Relaxed surfaces of SnSbTi2Co2 (P-4m2)

Miller indices refer to the conventional cell with roughly a = 4.2 Å, c = 5.9 Å. A slab's termination, or an adsorbate's site, needn't be the most stable one. Unless it was free, the lattice is the bulk crystal's, which may come from another functional.

A (001) slab (8 Co, 4 Sb, 4 Sn and 8 Ti atoms, net moment 1.6 μB), relaxed in r2SCAN with the first 13 atoms held:
24
Lattice="5.884 0 0 0 5.884 0 0 0 26.4936" pbc="T T F"
Co 4.413 4.413 6.31
Sb 2.835 0.107 7.482
Sb 0.107 2.835 7.482
Ti 3.046 3.046 7.677
Ti 5.78 5.78 7.677
Co 4.413 1.471 8.961
Co 1.471 4.413 8.961
Sn 0 0 10.503
Ti 2.942 0 10.503
Ti 0 2.942 10.503
Sn 2.942 2.942 10.503
Co 1.471 1.471 11.997
Co 4.413 4.413 11.997
Ti 0.008 0.008 13.441
Ti 2.934 2.934 13.441
Sb 5.873 2.953 13.392
Sb 2.953 5.873 13.392
Co 4.413 1.471 14.932
Co 1.471 4.413 14.932
Ti 2.72 0.222 16.198
Ti 0.222 2.72 16.198
Sn 3.128 3.128 16.448
Sn 5.698 5.698 16.448
Co 1.471 1.471 17.667

A (001) slab (8 Co, 4 Sb, 4 Sn and 8 Ti atoms, net moment 1.6 μB), relaxed in r2SCAN with the first 13 atoms held:
24
Lattice="5.884 0 0 0 5.884 0 0 0 26.4936" pbc="T T F"
Co 1.471 1.471 6.287
Sn 3.119 3.119 7.517
Sn 5.707 5.707 7.517
Ti 2.732 0.21 7.74
Ti 0.21 2.732 7.74
Co 4.413 1.471 9.025
Co 1.471 4.413 9.025
Ti 0 0 10.542
Sb 2.942 0 10.542
Sb 0 2.942 10.542
Ti 2.942 2.942 10.542
Co 1.471 1.471 11.997
Co 4.413 4.413 11.997
Sn 0.007 0.007 13.454
Sn 2.935 2.935 13.454
Ti 5.878 2.948 13.503
Ti 2.948 5.878 13.503
Co 4.413 1.471 15.017
Co 1.471 4.413 15.017
Ti 3.052 3.052 16.289
Ti 5.774 5.774 16.289
Sb 2.832 0.111 16.507
Sb 0.111 2.832 16.507
Co 4.413 4.413 17.666

A (001) slab with H added as an adsorbate (16 Co, 1 H, 8 Sb, 8 Sn and 16 Ti atoms, net moment 2.7 μB), relaxed in r2SCAN with the first 26 atoms held:
49
Lattice="5.884 5.884 0 -5.884 5.884 0 0 0 26.4936" pbc="T T F"
Co 1.471 1.471 6.287
Co 1.471 7.355 6.287
Sn -2.765 3.119 7.517
Sn 3.119 3.119 7.517
Sn -0.177 5.707 7.517
Sn 5.707 5.707 7.517
Ti 0.21 2.732 7.74
Ti -3.152 6.094 7.74
Ti 2.732 6.094 7.74
Ti 0.21 8.616 7.74
Co -1.471 1.471 9.025
Co -4.413 4.413 9.025
Co 1.471 4.413 9.025
Co -1.471 7.355 9.025
Ti 0 0 10.542
Ti -2.942 2.942 10.542
Sb 0 2.942 10.542
Ti 2.942 2.942 10.542
Sb -2.942 5.884 10.542
Ti 0 5.884 10.542
Sb 2.942 5.884 10.542
Sb 0 8.826 10.542
Co 1.471 1.471 11.997
Co -1.471 4.413 11.997
Co 4.413 4.413 11.997
Co 1.471 7.355 11.997
Sn 2.937 8.821 13.448
Sn 0.004 0.004 13.469
Ti -0.006 2.95 13.501
Sn 2.937 2.937 13.481
Ti -2.934 5.878 13.501
Sn 0.006 5.89 13.452
Ti 2.943 5.881 13.499
Ti -0.003 8.827 13.499
Co 1.457 4.426 15.03
Co -1.458 7.341 15.03
Co 4.405 7.362 15.016
Co 1.478 10.289 15.016
Ti -2.838 3.046 16.279
Ti -0.106 5.778 16.286
Ti 5.818 5.818 16.336
Ti 2.996 2.996 16.398
Sb 0.091 2.841 16.495
Sb -3.043 5.975 16.495
Sb 2.867 5.97 16.466
Sb 0.086 8.751 16.466
Co 4.338 4.338 17.708
Co -1.477 4.407 17.683
H 3.237 3.237 18.28

A (001) slab with H added as an adsorbate (16 Co, 1 H, 8 Sb, 8 Sn and 16 Ti atoms, net moment 5 μB), relaxed in r2SCAN with the first 26 atoms held:
49
Lattice="5.884 5.884 0 -5.884 5.884 0 0 0 26.4936" pbc="T T F"
Co -1.471 4.413 6.31
Co 4.413 4.413 6.31
Sb 0.107 2.835 7.482
Sb -3.049 5.991 7.482
Sb 2.835 5.991 7.482
Sb 0.107 8.719 7.482
Ti -2.838 3.046 7.677
Ti 3.046 3.046 7.677
Ti -0.104 5.78 7.677
Ti 5.78 5.78 7.677
Co -1.471 1.471 8.961
Co -4.413 4.413 8.961
Co 1.471 4.413 8.961
Co -1.471 7.355 8.961
Sn 0 0 10.503
Sn -2.942 2.942 10.503
Ti 0 2.942 10.503
Sn 2.942 2.942 10.503
Ti -2.942 5.884 10.503
Sn 0 5.884 10.503
Ti 2.942 5.884 10.503
Ti 0 8.826 10.503
Co 1.471 1.471 11.997
Co -1.471 4.413 11.997
Co 4.413 4.413 11.997
Co 1.471 7.355 11.997
Ti 0.005 0.01 13.433
Ti 2.932 2.937 13.433
Sb -0.01 2.952 13.401
Sb -2.933 5.875 13.393
Ti 0.01 5.889 13.435
Sb 2.95 5.875 13.408
Sb -0.007 8.834 13.381
Ti 2.937 8.816 13.435
Co -1.465 1.472 14.942
Co 1.47 4.408 14.943
Co -1.46 7.362 14.923
Co 1.464 10.286 14.923
Ti 0.197 2.746 16.22
Ti -3.131 6.074 16.205
Ti 0.166 8.661 16.169
Ti 2.797 6.03 16.266
Sn -2.81 3.084 16.44
Sn -0.142 5.753 16.442
Sn -2.783 8.967 16.426
Sn -0.141 11.609 16.427
Co -4.4 7.343 17.688
Co 1.581 7.247 17.868
H 2.701 6.119 18.172

A (001) slab with CH3 added as an adsorbate (1 C, 16 Co, 3 H, 8 Sb, 8 Sn and 16 Ti atoms, net moment 3.7 μB), relaxed in r2SCAN with the first 26 atoms held:
52
Lattice="5.884 5.884 0 -5.884 5.884 0 0 0 26.4936" pbc="T T F"
Co 1.471 1.471 6.287
Co 1.471 7.355 6.287
Sn -2.765 3.119 7.517
Sn 3.119 3.119 7.517
Sn -0.177 5.707 7.517
Sn 5.707 5.707 7.517
Ti 0.21 2.732 7.74
Ti -3.152 6.094 7.74
Ti 2.732 6.094 7.74
Ti 0.21 8.616 7.74
Co -1.471 1.471 9.025
Co -4.413 4.413 9.025
Co 1.471 4.413 9.025
Co -1.471 7.355 9.025
Ti 0 0 10.542
Ti -2.942 2.942 10.542
Sb 0 2.942 10.542
Ti 2.942 2.942 10.542
Sb -2.942 5.884 10.542
Ti 0 5.884 10.542
Sb 2.942 5.884 10.542
Sb 0 8.826 10.542
Co 1.471 1.471 11.997
Co -1.471 4.413 11.997
Co 4.413 4.413 11.997
Co 1.471 7.355 11.997
Sn 2.937 2.938 13.439
Sn 0.004 0.006 13.451
Ti 0 2.942 13.491
Ti -2.944 5.884 13.49
Sn 0.003 5.888 13.46
Ti 2.949 5.876 13.496
Ti -0.008 8.835 13.495
Sn 2.938 8.821 13.508
Co 1.472 4.406 14.997
Co -1.479 7.357 14.997
Co 1.453 10.313 15.049
Co -1.454 1.454 15.05
Ti 3.037 3.039 16.265
Ti -0.045 5.835 16.329
Ti -0.104 11.661 16.278
Sb 0.076 2.892 16.446
Sb -2.994 5.962 16.445
Ti -2.917 2.969 16.512
Sb 2.837 5.958 16.487
Sb 0.073 8.72 16.487
Co -1.586 4.304 17.725
Co 4.392 4.393 17.686
H 2.387 8.272 18.621
C -2.744 3.147 18.911
H -2.042 2.6 19.549
H -3.3 3.853 19.537

A (001) slab with CH3 added as an adsorbate (1 C, 16 Co, 3 H, 8 Sb, 8 Sn and 16 Ti atoms, net moment 2.6 μB), relaxed in r2SCAN with the first 26 atoms held:
52
Lattice="5.884 5.884 0 -5.884 5.884 0 0 0 26.4936" pbc="T T F"
Co -1.471 4.413 6.31
Co 4.413 4.413 6.31
Sb 0.107 2.835 7.482
Sb -3.049 5.991 7.482
Sb 2.835 5.991 7.482
Sb 0.107 8.719 7.482
Ti -2.838 3.046 7.677
Ti 3.046 3.046 7.677
Ti -0.104 5.78 7.677
Ti 5.78 5.78 7.677
Co -1.471 1.471 8.961
Co -4.413 4.413 8.961
Co 1.471 4.413 8.961
Co -1.471 7.355 8.961
Sn 0 0 10.503
Sn -2.942 2.942 10.503
Ti 0 2.942 10.503
Sn 2.942 2.942 10.503
Ti -2.942 5.884 10.503
Sn 0 5.884 10.503
Ti 2.942 5.884 10.503
Ti 0 8.826 10.503
Co 1.471 1.471 11.997
Co -1.471 4.413 11.997
Co 4.413 4.413 11.997
Co 1.471 7.355 11.997
Ti 0.005 0.006 13.438
Ti 2.934 2.934 13.44
Sb -0.008 2.951 13.394
Sb -2.933 5.876 13.395
Ti 0.009 5.892 13.409
Sb 2.951 5.874 13.404
Sb -0.009 8.835 13.402
Ti 2.938 8.821 13.433
Co -1.465 1.469 14.93
Co 1.468 4.409 14.939
Co -1.472 7.354 14.938
Co 1.467 10.299 14.931
Ti 0.199 2.71 16.204
Ti -3.172 6.083 16.205
Ti 2.75 6.096 16.229
Ti 0.214 8.636 16.223
Sn -2.8 3.083 16.431
Sn -0.18 5.703 16.364
Sn 3.111 3.111 16.451
Sn 5.707 5.706 16.457
Co 1.441 7.294 17.68
Co -4.411 7.353 17.677
C 0.709 6.519 19.258
H 0.725 5.445 19.438
H -0.269 6.921 19.536
H 1.484 6.996 19.891
